Relaxed surfaces of LuVSn2Ru4 (P4/mmm)

Miller indices refer to the conventional cell with roughly a = 4.5 Å, c = 6.4 Å. A slab's termination, or an adsorbate's site, needn't be the most stable one. Unless it was free, the lattice is the bulk crystal's, which may come from another functional.

A (100) slab (3 Lu, 12 Ru, 6 Sn and 3 V atoms), relaxed in r2SCAN with the first 8 atoms held:
24
Lattice="4.4651 0 0 0 6.3929 0 0 0 26.4027" pbc="T T F"
Lu 0 0 12.085
Ru 2.233 1.716 12.085
Sn 0 3.196 12.085
Ru 2.233 4.677 12.085
Sn 2.233 0 14.318
Ru 0 1.716 14.318
V 2.233 3.196 14.318
Ru 0 4.677 14.318
Sn 0 3.196 7.375
Lu 0 0 7.534
Ru 2.233 1.808 7.869
Ru 2.233 4.585 7.869
Ru 0 1.71 9.828
V 2.233 3.196 9.831
Ru 0 4.683 9.828
Sn 2.233 0 9.873
Sn 0 3.196 16.543
Lu 0 0 16.605
Ru 2.233 1.706 16.564
Ru 2.233 4.687 16.564
V 2.233 3.196 18.54
Ru 0 1.703 18.725
Ru 0 4.689 18.725
Sn 2.233 0 18.996

A (001) slab (4 Lu, 16 Ru, 8 Sn and 4 V atoms), relaxed in r2SCAN with the first 16 atoms held:
32
Lattice="4.4651 0 0 0 8.9301 0 0 0 26.3098" pbc="T T F"
Sn 0 0 10.816
V 2.233 2.233 10.816
Sn 0 4.465 10.816
V 2.233 6.698 10.816
Ru 2.233 0 12.297
Ru 0 2.233 12.297
Ru 2.233 4.465 12.297
Ru 0 6.698 12.297
Lu 0 0 14.013
Sn 2.233 2.233 14.013
Lu 0 4.465 14.013
Sn 2.233 6.698 14.013
Ru 2.233 0 15.729
Ru 0 2.233 15.729
Ru 2.233 4.465 15.729
Ru 0 6.698 15.729
Lu 0 0 7.545
Lu 0 4.465 7.545
Sn 2.232 2.233 7.652
Sn 2.232 6.698 7.651
Ru 2.232 0 9.326
Ru 4.463 2.233 9.328
Ru 2.232 4.465 9.326
Ru 0 6.698 9.325
V 2.234 2.233 17.148
V 2.218 6.698 17.103
Sn 4.419 0.037 17.291
Sn 4.419 4.428 17.291
Ru 0.752 2.233 18.563
Ru 2.172 5.087 18.639
Ru 4.417 6.698 18.578
Ru 2.172 8.309 18.639

A (112) slab (5 Lu, 20 Ru, 10 Sn and 5 V atoms), relaxed in r2SCAN:
40
Lattice="6.3146 0 0 0 8.9857 0 0 0 24.3906" pbc="T T F"
Sn 3.157 0.104 7.417
Sn 3.157 4.457 7.588
Lu 0 4.593 7.574
Ru 1.502 2.16 7.8
Ru 4.813 2.16 7.8
Ru 1.751 6.847 7.925
Ru 4.564 6.847 7.925
V 0 0.114 7.991
Ru 1.587 0.006 9.86
Ru 4.727 0.006 9.86
Lu 3.157 2.324 9.947
Sn 0 6.793 9.93
V 3.157 6.805 9.87
Sn 0 2.38 10.023
Ru 1.572 4.64 10
Ru 4.743 4.64 10
Ru 1.577 6.76 12.095
Ru 4.737 6.76 12.095
Lu 0 0.111 12.195
Sn 3.157 0.111 12.195
V 0 4.604 12.195
Sn 3.157 4.604 12.195
Ru 1.577 2.447 12.295
Ru 4.737 2.447 12.295
Ru 1.572 4.567 14.391
Ru 4.743 4.567 14.391
Sn 0 6.828 14.367
Lu 3.157 6.883 14.443
Ru 1.587 0.215 14.531
Ru 4.727 0.215 14.531
Sn 0 2.414 14.461
V 3.157 2.402 14.521
V 0 0.108 16.4
Ru 1.751 2.361 16.466
Ru 4.564 2.361 16.466
Ru 1.502 7.047 16.591
Ru 4.813 7.047 16.591
Lu 0 4.614 16.817
Sn 3.157 4.75 16.802
Sn 3.157 0.118 16.974

A (113) slab (12 Lu, 48 Ru, 24 Sn and 12 V atoms), relaxed in r2SCAN:
96
Lattice="6.3146 0 0 0 22.8548 0 0 0 25.8378" pbc="T T F"
Lu 3.157 20.334 7.637
Sn 0 20.436 7.674
Sn 0 1.893 8.223
Sn 3.157 13.226 8.206
Ru 1.514 22.538 8.28
Ru 4.801 22.538 8.28
Ru 1.744 10.964 8.46
Ru 4.57 10.964 8.46
V 3.157 1.835 8.798
V 0 13.22 8.819
Ru 1.661 3.841 9.004
Ru 4.653 3.841 9.004
Ru 1.518 15.14 9.001
Ru 4.797 15.14 9.001
Lu 0 17.568 9.209
Sn 0 6.168 9.255
Lu 3.157 6.28 9.266
Sn 3.157 17.509 9.295
Ru 1.608 19.822 9.884
Ru 4.707 19.822 9.884
Ru 1.464 8.417 9.979
Ru 4.85 8.417 9.979
V 3.157 10.583 10.226
V 0 22.057 10.212
Sn 3.157 22 10.282
Sn 0 10.584 10.353
Ru 1.563 1.331 10.611
Ru 4.752 1.331 10.611
Ru 1.599 12.731 10.646
Ru 4.716 12.731 10.646
Lu 0 3.6 11.13
Sn 3.157 3.654 11.242
Lu 3.157 14.991 11.165
Sn 0 15.053 11.257
Ru 1.566 5.879 11.65
Ru 4.749 5.879 11.65
Ru 1.59 17.303 11.647
Ru 4.725 17.303 11.647
V 0 7.933 11.936
Sn 3.157 7.988 12.014
Sn 0 19.407 12.024
V 3.157 19.374 11.979
Ru 1.592 10.115 12.421
Ru 4.722 10.115 12.421
Ru 1.565 21.546 12.355
Ru 4.749 21.546 12.355
Sn 0 0.976 12.906
Lu 3.157 0.964 12.902
Lu 0 12.382 12.936
Sn 3.157 12.37 12.932
Ru 1.565 3.231 13.417
Ru 4.749 3.231 13.417
Ru 1.592 14.656 13.483
Ru 4.723 14.656 13.483
Sn 0 5.358 13.824
Sn 3.157 16.794 13.814
V 3.157 5.413 13.902
V 0 16.827 13.859
Ru 1.592 7.467 14.188
Ru 4.723 7.467 14.188
Ru 1.567 18.898 14.191
Ru 4.747 18.898 14.191
Sn 0 9.692 14.596
Sn 3.157 21.148 14.581
Lu 3.157 9.747 14.707
Lu 0 21.21 14.673
Ru 1.559 0.615 15.191
Ru 4.756 0.615 15.191
Ru 1.594 12.016 15.227
Ru 4.72 12.016 15.227
Sn 3.157 2.763 15.484
V 0 2.764 15.612
V 3.157 14.144 15.625
Sn 0 14.201 15.556
Ru 1.693 4.929 15.859
Ru 4.621 4.929 15.859
Ru 1.549 16.379 15.954
Ru 4.765 16.379 15.954
Sn 0 18.692 16.543
Lu 0 7.067 16.572
Sn 3.157 7.178 16.583
Lu 3.157 18.634 16.629
Ru 1.496 9.505 16.834
Ru 4.819 9.505 16.834
Ru 1.639 21.061 16.837
Ru 4.675 21.061 16.837
V 3.157 0.127 17.019
V 0 11.512 17.04
Ru 1.413 2.383 17.377
Ru 4.902 2.383 17.377
Sn 0 0.12 17.632
Sn 3.157 11.453 17.615
Ru 1.643 13.663 17.558
Ru 4.671 13.663 17.558
Sn 3.157 15.765 18.164
Lu 0 15.868 18.201

A (111) slab (8 Lu, 32 Ru, 16 Sn and 8 V atoms), relaxed in r2SCAN with the first 28 atoms held:
64
Lattice="7.7978 0 0 2.6844 11.5476 0 0 0 26.5635" pbc="T T F"
Ru 5.37 0.651 11.211
Ru 4.091 3.538 11.211
Ru 2.813 6.425 11.211
Ru 9.332 9.312 11.211
Lu 2.684 1.189 11.866
Sn 1.406 4.076 11.866
Lu 7.926 6.963 11.866
Sn 6.647 9.849 11.866
Ru 7.797 1.726 12.522
Ru 6.519 4.613 12.522
Ru 5.24 7.5 12.522
Ru 3.962 10.387 12.522
Sn 5.305 2.349 13.282
V 4.027 5.236 13.282
Sn 2.748 8.123 13.282
V 9.268 11.01 13.282
Ru 4.091 0.085 14.042
Ru 2.813 2.972 14.042
Ru 1.535 5.859 14.042
Ru 8.054 8.746 14.042
Sn 1.406 0.623 14.697
Lu 7.926 3.51 14.697
Sn 6.647 6.396 14.697
Lu 5.369 9.283 14.697
Ru 6.519 1.16 15.353
Ru 5.24 4.047 15.353
Ru 3.962 6.934 15.353
Ru 2.684 9.821 15.353
Sn 5.342 9.33 7.576
V 1.101 0.489 8.021
Ru 2.874 9.883 8.49
Ru 6.73 1.34 8.553
Ru 3.927 7.375 8.628
Ru 5.885 3.72 8.715
Sn 3.925 1.766 8.903
Lu 2.733 4.674 8.925
Sn 9.071 7.5 8.944
Lu 7.973 10.476 8.884
Ru 1.328 2.303 9.671
Ru 6.55 8.202 9.711
Ru 5.286 11.014 9.697
Ru 7.857 5.13 9.771
Sn 5.338 5.866 10.352
Sn 0.057 0.008 10.539
V 4.005 8.621 10.469
V 6.599 2.907 10.611
Sn 2.779 4.662 16.022
V 9.269 7.547 15.953
V 4.078 1.749 16.082
Sn 7.899 10.458 16.207
Ru 6.773 8.115 16.79
Ru 1.444 2.403 16.864
Ru 8.063 5.294 16.876
Ru 5.319 11.108 16.872
Sn 4.19 8.735 17.606
Sn 6.681 3.039 17.667
Lu 5.392 5.865 17.682
Lu 10.463 11.535 17.654
Ru 9.181 8.622 17.844
Ru 5.007 0.97 17.916
Ru 2.601 6.401 18.005
Ru 3.906 3.454 18.078
V 1.733 4.21 18.53
Sn 2.614 1.239 18.985

A (312) slab (8 Lu, 32 Ru, 16 Sn and 8 V atoms), relaxed in r2SCAN:
64
Lattice="8.9857 0 0 0.1108 10.982 0 0 0 24.3763" pbc="T T F"
Sn 2.326 5.355 7.494
Sn 6.673 5.457 7.623
Lu 2.152 0 7.673
Ru 6.701 8.322 7.823
Ru 2.999 2.817 7.916
Ru 6.228 2.761 7.921
Ru 2.36 7.905 8.1
V 6.793 10.743 8.086
Lu 9.002 3.523 8.679
Sn 9.044 9.026 8.733
Ru 4.575 0.884 8.885
Ru 9.045 6.306 8.873
Sn 4.499 9.176 8.938
Ru 4.475 6.344 8.981
Ru 8.825 0.715 9.127
V 4.581 3.85 9.076
Ru 2.301 4.613 10.171
V 2.225 7.311 10.207
Sn 2.198 1.795 10.258
Sn 6.708 1.803 10.326
Ru 6.742 4.48 10.324
Lu 6.781 7.258 10.275
Ru 2.167 9.999 10.273
Ru 6.881 10.047 10.274
Ru 8.897 2.683 11.537
Ru 4.551 2.79 11.522
Sn 4.48 5.479 11.535
Sn 9.04 5.476 11.45
Ru 0.096 8.318 11.465
Ru 4.436 8.139 11.56
Lu 4.531 10.924 11.555
V 9.053 10.885 11.555
Ru 6.745 0.881 12.84
Lu 2.236 3.622 12.821
V 6.699 3.661 12.822
Ru 2.331 6.407 12.816
Sn 2.287 9.066 12.842
Ru 2.105 0.773 12.854
Ru 6.671 6.227 12.912
Sn 6.713 9.07 12.926
Sn 4.458 1.769 14.118
Sn 8.934 1.761 14.051
Ru 4.6 4.547 14.103
Ru 8.871 4.498 14.102
Lu 8.972 7.287 14.101
Ru 9.01 10.066 14.053
V 4.542 7.235 14.169
Ru 4.466 9.933 14.205
Ru 6.817 2.849 15.249
V 2.186 10.696 15.3
Sn 2.268 5.37 15.438
Ru 2.292 8.202 15.395
Ru 2.081 2.68 15.491
Ru 6.708 8.239 15.503
Sn 6.708 5.52 15.643
Lu 6.64 0.041 15.697
V 8.96 3.803 16.29
Ru 4.407 6.64 16.276
Ru 3.657 0.747 16.46
Ru 0.428 0.803 16.455
Ru 0.066 6.224 16.553
Lu 4.504 3.564 16.704
Sn 0.094 9.089 16.753
Sn 4.441 9.191 16.882

A (211) slab (12 Lu, 48 Ru, 24 Sn and 12 V atoms), relaxed in r2SCAN:
96
Lattice="8.9857 0 0 -4.3266 14.8835 0 0 0 26.6761" pbc="T T F"
Lu 4.515 6.746 7.717
V 2.322 14.105 8.164
Ru 5.081 9.517 8.347
Sn 4.673 12.121 8.321
Ru 2.985 1.982 8.409
Ru 6.359 1.995 8.365
Sn 2.285 4.577 8.41
Ru -0.651 9.538 8.358
Sn -0.114 12.174 8.463
Sn 6.813 4.677 8.556
Ru 6.769 7.362 9.016
Ru 0.25 14.789 8.999
Lu 2.294 10.025 9.223
Lu 0.042 2.578 9.322
Ru 2.31 7.098 9.333
Ru 4.497 14.6 9.288
V 4.575 2.783 9.62
V -2.213 10.268 9.634
Ru 0.142 5.336 9.952
Ru 4.463 5.282 10.04
Ru -2.315 12.812 10.032
Ru 2.388 12.807 9.976
Sn 0.04 8.009 10.379
Sn 2.181 0.608 10.512
Sn 4.563 8.087 10.532
Sn 6.701 0.662 10.597
Ru 2.33 3.412 10.919
Ru 4.522 10.929 10.888
Ru 6.741 3.279 11.049
Ru 0.052 10.709 10.958
V 2.308 6.002 11.403
Lu 6.79 6.033 11.426
Lu 0.08 13.476 11.407
V 4.573 13.441 11.472
Ru 4.528 1.394 11.898
Ru 2.197 8.73 11.872
Ru -2.071 8.832 11.885
Ru -0.098 1.276 11.961
Sn 0.04 4.029 12.347
Sn 4.503 4.005 12.431
Sn 2.293 11.428 12.406
Sn -2.176 11.462 12.355
Ru 0.103 6.83 12.805
Ru 4.44 6.647 12.885
Ru -2.214 14.095 12.908
Ru 2.442 14.202 12.851
V 0.044 9.397 13.256
Lu 4.547 9.428 13.316
Lu 2.22 1.982 13.36
V 6.723 2.013 13.42
Ru 2.327 4.764 13.791
Ru -0.002 12.092 13.825
Ru 4.655 12.199 13.769
Ru 6.664 4.58 13.871
Sn 2.264 7.406 14.245
Sn 6.727 7.381 14.329
Sn 4.617 14.833 14.321
Sn 0.147 14.867 14.271
Ru -2.121 10.134 14.716
Ru -0.147 2.578 14.791
Ru 4.57 2.681 14.804
Ru 2.238 10.017 14.778
Lu -0.023 5.378 15.25
V -2.132 12.853 15.205
V 4.459 5.409 15.273
Lu 2.36 12.818 15.269
Ru 0.026 8.131 15.627
Ru 6.715 0.701 15.718
Ru 2.245 0.482 15.788
Ru 4.437 7.999 15.757
Sn 2.204 3.324 16.144
Sn 0.066 10.749 16.079
Sn 4.586 10.803 16.164
Sn 6.727 3.402 16.297
Ru 2.304 6.129 16.636
Ru 4.756 13.482 16.644
Ru 6.625 6.075 16.724
Ru 0.052 13.487 16.7
V -0.006 1.142 17.042
V 2.192 8.628 17.056
Ru 4.457 4.313 17.343
Lu -2.261 8.832 17.354
Ru -2.056 11.694 17.388
Lu 4.473 1.386 17.453
Ru -0.002 4.049 17.66
Ru 2.19 11.505 17.677
Sn -0.046 6.734 18.12
Sn 2.554 14.12 18.213
Ru 1.686 1.894 18.329
Ru 7.418 1.873 18.318
Sn 4.482 6.834 18.267
Ru 0.408 9.416 18.311
Ru 3.782 9.429 18.267
Sn -2.233 14.173 18.355
V 0.118 12.189 18.513
Lu 2.252 4.665 18.959
